Relaxed structures: F-43m VFeSb(110) on F-43m BeTe(110)

1 cell of VFeSb(110) on 1 of BeTe(110), with [1-10] along [1-10]; the film is strained by −1.6% and −1.6% in the plane and +2.1% along its normal. The learned potential PET-MAD placed the film on the substrate, for up to three pairs of terminations. DFT then relaxed up to 6 Å on each side of the interface, with the rest of the substrate held and the rest of the film rigid, and the same atoms of each slab alone.

The interface (10 Be, 11 Fe, 11 Sb, 10 Te and 11 V atoms), relaxed in r2SCAN+rVV10:
53
Lattice="3.9915 0 0 0 5.6448 0 0 0 56" pbc="T T F"
Te 0.005 1.301 7.504
Be 2.001 2.413 8.145
Be 0.002 0.013 9.585
Te 1.998 4.237 9.668
Te 0.002 1.399 11.632
Be 1.998 2.812 11.659
Be 0 0 13.629
Te 1.996 4.234 13.629
Te 0 1.411 15.624
Be 1.996 2.822 15.624
Be 0 0 17.62
Te 1.996 4.234 17.62
Te 0 1.411 19.616
Be 1.996 2.822 19.616
Be 0.005 0.001 21.606
Te 2.001 4.239 21.605
Te 0.005 1.429 23.589
Be 2 2.817 23.587
Be 0.003 0.066 25.558
Te 1.999 4.237 25.566
Sb 0.004 1.492 27.561
V 0.004 4.334 27.708
Fe 1.999 3.014 27.763
V 1.999 1.552 29.644
Fe 0.004 0.14 29.658
Sb 2 4.377 29.773
Sb 0.004 1.51 31.743
Fe 1.999 2.967 31.785
V 0.004 4.344 31.797
Fe 0.004 0.151 33.83
V 1.999 1.525 33.829
Sb 1.999 4.339 33.829
Sb 0.004 1.517 35.899
Fe 2 2.974 35.9
V 0.003 4.347 35.9
Fe 0.004 0.151 37.971
V 1.999 1.525 37.97
Sb 1.999 4.339 37.97
Sb 0.004 1.517 40.04
Fe 2 2.974 40.041
V 0.003 4.347 40.041
Fe 0.004 0.151 42.111
V 1.999 1.525 42.111
Sb 1.999 4.339 42.111
Fe 1.998 2.934 44.112
V 0.004 4.307 44.13
Sb 0.002 1.475 44.225
Sb 1.998 4.314 46.145
Fe 0.003 0.074 46.278
V 2.001 1.5 46.367
Fe 2.001 2.868 48.103
V 0.002 4.196 48.101
Sb 0.004 1.325 48.528

The strained slab of F-43m VFeSb(110) alone (11 Fe, 11 Sb and 11 V atoms), relaxed in r2SCAN+rVV10:
33
Lattice="3.9915 0 0 0 5.6448 0 0 0 34.56" pbc="T T F"
Sb 0.009 1.408 6.686
Fe 2.005 2.967 7.141
V 0.009 4.339 7.174
Fe 0.009 0.189 8.944
V 2.005 1.659 8.906
Sb 2.005 4.45 9.106
Sb 0.009 1.577 11.036
Fe 2.005 3.041 11.111
V 0.009 4.412 11.115
Fe 0.01 0.232 13.139
V 2.005 1.605 13.139
Sb 2.005 4.419 13.139
Sb 0.009 1.597 15.209
Fe 2.006 3.054 15.21
V 0.009 4.427 15.21
Fe 0.01 0.232 17.28
V 2.005 1.605 17.28
Sb 2.005 4.419 17.28
Sb 0.009 1.597 19.35
Fe 2.006 3.054 19.351
V 0.009 4.427 19.351
Fe 0.01 0.232 21.422
V 2.005 1.605 21.421
Sb 2.005 4.419 21.421
Fe 2.004 3.014 23.422
V 0.01 4.387 23.44
Sb 0.008 1.555 23.535
Sb 2.004 4.394 25.455
Fe 0.009 0.154 25.588
V 2.007 1.58 25.677
Fe 2.007 2.948 27.413
V 0.008 4.276 27.411
Sb 0.009 1.406 27.838
